Relaxed point defects in Sb4Te3Se3 (Cm)

Each is one defect in a periodic cell, named by the atoms that it adds and removes. Nearby atoms may have rearranged, and its site needn't be the most stable one. Unless it was free, the lattice is the bulk crystal's, which may come from another functional.

Zr in place of one Sb atom (Sb19Se15Te15Zr, charge +1), loosely relaxed in r2SCAN+rVV10:
50
Lattice="-0.8601 -8.3176 7.1477 -10.1218 6.2382 0.0153 -9.2617 -6.2382 -7.1324" pbc="T T T"
Se -17.707 -2.102 -5.724
Te -11.352 -6.251 -4.988
Te -11.385 -2.083 -4.995
Sb -15.945 -4.14 -4.339
Sb -15.997 0.007 -4.333
Sb -9.729 -8.335 -3.553
Sb -9.823 -4.204 -3.616
Sb -9.824 -0.004 -3.572
Te -14.389 -6.251 -2.92
Te -14.396 -2.072 -2.896
Te -14.418 2.082 -2.929
Se -8.012 -6.201 -2.133
Se -18.13 -4.149 -2.126
Se -7.949 -1.923 -2.054
Te -11.735 -8.327 -1.352
Te -11.772 -4.167 -1.358
Te -11.799 0.016 -1.335
Te -11.778 4.176 -1.346
Sb -6.398 -8.317 -0.705
Sb -16.524 -6.265 -0.704
Sb -6.43 -4.17 -0.727
Zr -6.545 -0.006 -0.699
Sb -10.081 -10.382 0.044
Sb -20.175 -8.333 0.037
Sb -10.088 -6.24 0.022
Sb -10.157 -2.117 -0.007
Sb -10.122 2.108 0.003
Se -15.117 -8.341 0.63
Se -5.044 -6.212 0.623
Se -5.1 -1.973 0.555
Se -5.053 1.975 0.558
Se -15.142 -4.143 0.657
Se -8.324 0.041 1.306
Se -8.455 -12.51 1.397
Se -8.485 -8.323 1.411
Se -8.497 -4.156 1.398
Te -12.236 -6.241 2.158
Te -2.056 -4.163 2.169
Te -12.206 -2.085 2.185
Sb -6.754 -10.379 2.781
Sb -6.77 -6.217 2.802
Sb -6.715 -2.053 2.777
Sb -10.681 -4.131 3.546
Sb -10.617 0.028 3.661
Te -5.148 -4.162 4.192
Te -5.308 -8.323 4.259
Se -8.845 -2.083 5.028
Se -8.799 -6.385 5.1
Te -2.46 -6.242 5.773
Sb -7.231 -4.168 6.443

Zr in place of one Sb atom (Sb19Se15Te15Zr, atomic moments summing to 0.5 μB), loosely relaxed in r2SCAN+rVV10:
50
Lattice="-0.8601 -8.3176 7.1477 -10.1218 6.2382 0.0153 -9.2617 -6.2382 -7.1324" pbc="T T T"
Se -17.702 -2.107 -5.724
Te -11.345 -6.24 -4.977
Te -11.378 -2.084 -4.993
Sb -15.938 -4.133 -4.326
Sb -15.994 0 -4.334
Sb -9.723 -8.322 -3.553
Sb -9.816 -4.195 -3.611
Sb -9.815 -0.009 -3.587
Te -14.394 -6.248 -2.919
Te -14.383 -2.077 -2.902
Te -14.421 2.083 -2.942
Se -8.02 -6.204 -2.144
Se -18.114 -4.147 -2.135
Se -7.972 -1.938 -2.06
Te -11.727 -8.334 -1.352
Te -11.805 -4.154 -1.306
Te -11.801 0.017 -1.327
Te -11.774 4.171 -1.331
Sb -6.395 -8.319 -0.696
Sb -16.527 -6.268 -0.696
Sb -6.432 -4.156 -0.723
Zr -6.522 -0.002 -0.723
Sb -10.06 -10.391 0.018
Sb -20.163 -8.329 0.031
Sb -10.094 -6.226 0.016
Sb -10.165 -2.099 -0.001
Sb -10.117 2.105 0.015
Se -5.1 -1.982 0.543
Se -5.043 1.942 0.52
Se -15.117 -8.344 0.623
Se -5.051 -6.21 0.631
Se -15.149 -4.137 0.666
Se -8.303 0.054 1.318
Se -8.478 -12.516 1.424
Se -8.496 -8.326 1.412
Se -8.499 -4.152 1.4
Te -12.227 -6.242 2.163
Te -2.052 -4.169 2.172
Te -12.213 -2.081 2.2
Sb -6.778 -10.39 2.783
Sb -6.783 -6.221 2.803
Sb -6.728 -2.038 2.78
Sb -10.684 -4.116 3.545
Sb -10.607 0.022 3.642
Te -5.152 -4.16 4.186
Te -5.311 -8.334 4.25
Se -8.84 -2.079 5.025
Se -8.817 -6.373 5.087
Te -2.45 -6.249 5.769
Sb -7.223 -4.189 6.436

Zr in place of one Sb atom (Sb19Se15Te15Zr, charge +1), relaxed in HSE06:
50
Lattice="-0.8601 -8.3176 7.1477 -10.1218 6.2382 0.0153 -9.2617 -6.2382 -7.1324" pbc="T T T"
Se -17.698 -2.113 -5.762
Te -11.323 -6.239 -4.973
Te -11.35 -2.06 -4.978
Sb -15.906 -4.135 -4.345
Sb -15.955 0.018 -4.337
Sb -9.844 -4.202 -3.611
Sb -9.844 -0.005 -3.567
Sb -9.757 -8.346 -3.543
Te -14.431 2.072 -2.956
Te -14.4 -6.252 -2.937
Te -14.412 -2.083 -2.919
Se -8.025 -6.178 -2.097
Se -18.162 -4.129 -2.097
Se -7.968 -1.899 -2.031
Te -11.69 -8.331 -1.357
Te -11.72 -4.16 -1.355
Te -11.75 0.02 -1.344
Te -11.719 4.161 -1.341
Sb -6.461 -8.368 -0.703
Sb -16.598 -6.326 -0.705
Sb -6.489 -4.207 -0.724
Zr -6.604 -0.015 -0.673
Sb -10.04 -10.356 0.04
Sb -20.127 -8.313 0.04
Sb -10.039 -6.226 0.021
Sb -10.11 -2.106 -0.027
Sb -10.07 2.115 0.004
Se -5.127 -1.95 0.546
Se -15.181 -8.333 0.632
Se -5.111 -6.207 0.614
Se -5.096 1.996 0.556
Se -15.205 -4.122 0.667
Se -8.333 0.028 1.312
Se -8.449 -12.527 1.367
Se -8.473 -8.335 1.376
Se -8.483 -4.171 1.361
Te -12.212 -6.241 2.166
Te -2.013 -4.156 2.18
Te -12.157 -2.094 2.179
Sb -6.723 -10.375 2.779
Sb -6.732 -6.199 2.8
Sb -6.649 -2.034 2.754
Sb -10.721 -4.155 3.542
Sb -10.649 0.016 3.667
Te -5.161 -4.164 4.177
Te -5.367 -8.327 4.278
Se -8.794 -6.367 5.131
Se -8.864 -2.063 5.062
Te -2.417 -6.237 5.786
Sb -7.292 -4.214 6.447

Zr in place of one Sb atom (Sb19Se15Te15Zr, atomic moments summing to 0.5 μB), relaxed in HSE06:
50
Lattice="-0.8601 -8.3176 7.1477 -10.1218 6.2382 0.0153 -9.2617 -6.2382 -7.1324" pbc="T T T"
Se -17.694 -2.12 -5.758
Te -11.308 -6.224 -4.967
Te -11.33 -2.061 -4.982
Sb -15.924 -4.13 -4.325
Sb -15.957 0.005 -4.336
Sb -9.814 -4.199 -3.61
Sb -9.824 -0.007 -3.584
Sb -9.742 -8.327 -3.545
Te -14.441 2.069 -2.96
Te -14.42 -6.248 -2.918
Te -14.41 -2.089 -2.914
Se -8.037 -6.181 -2.106
Se -18.14 -4.126 -2.112
Se -7.986 -1.917 -2.041
Te -11.682 -8.333 -1.36
Te -11.737 -4.145 -1.316
Te -11.746 0.02 -1.341
Te -11.71 4.15 -1.328
Sb -6.458 -8.364 -0.692
Sb -16.592 -6.33 -0.697
Sb -6.49 -4.184 -0.714
Zr -6.578 -0.006 -0.699
Sb -10.026 -10.366 0.015
Sb -20.117 -8.315 0.028
Sb -10.048 -6.209 0.015
Sb -10.115 -2.088 -0.025
Sb -10.065 2.112 0.021
Se -5.134 -1.961 0.535
Se -5.103 1.962 0.522
Se -15.186 -8.337 0.63
Se -5.12 -6.2 0.623
Se -15.214 -4.117 0.676
Se -8.308 0.04 1.325
Se -8.473 -12.532 1.397
Se -8.481 -8.341 1.382
Se -8.485 -4.166 1.37
Te -12.201 -6.239 2.166
Te -2.008 -4.154 2.18
Te -12.16 -2.092 2.186
Sb -6.756 -10.39 2.785
Sb -6.748 -6.203 2.8
Sb -6.676 -2.023 2.755
Sb -10.715 -4.142 3.542
Sb -10.637 0.011 3.641
Te -5.174 -4.162 4.171
Te -5.386 -8.335 4.281
Se -8.805 -6.357 5.121
Se -8.857 -2.057 5.05
Te -2.402 -6.247 5.777
Sb -7.284 -4.245 6.434
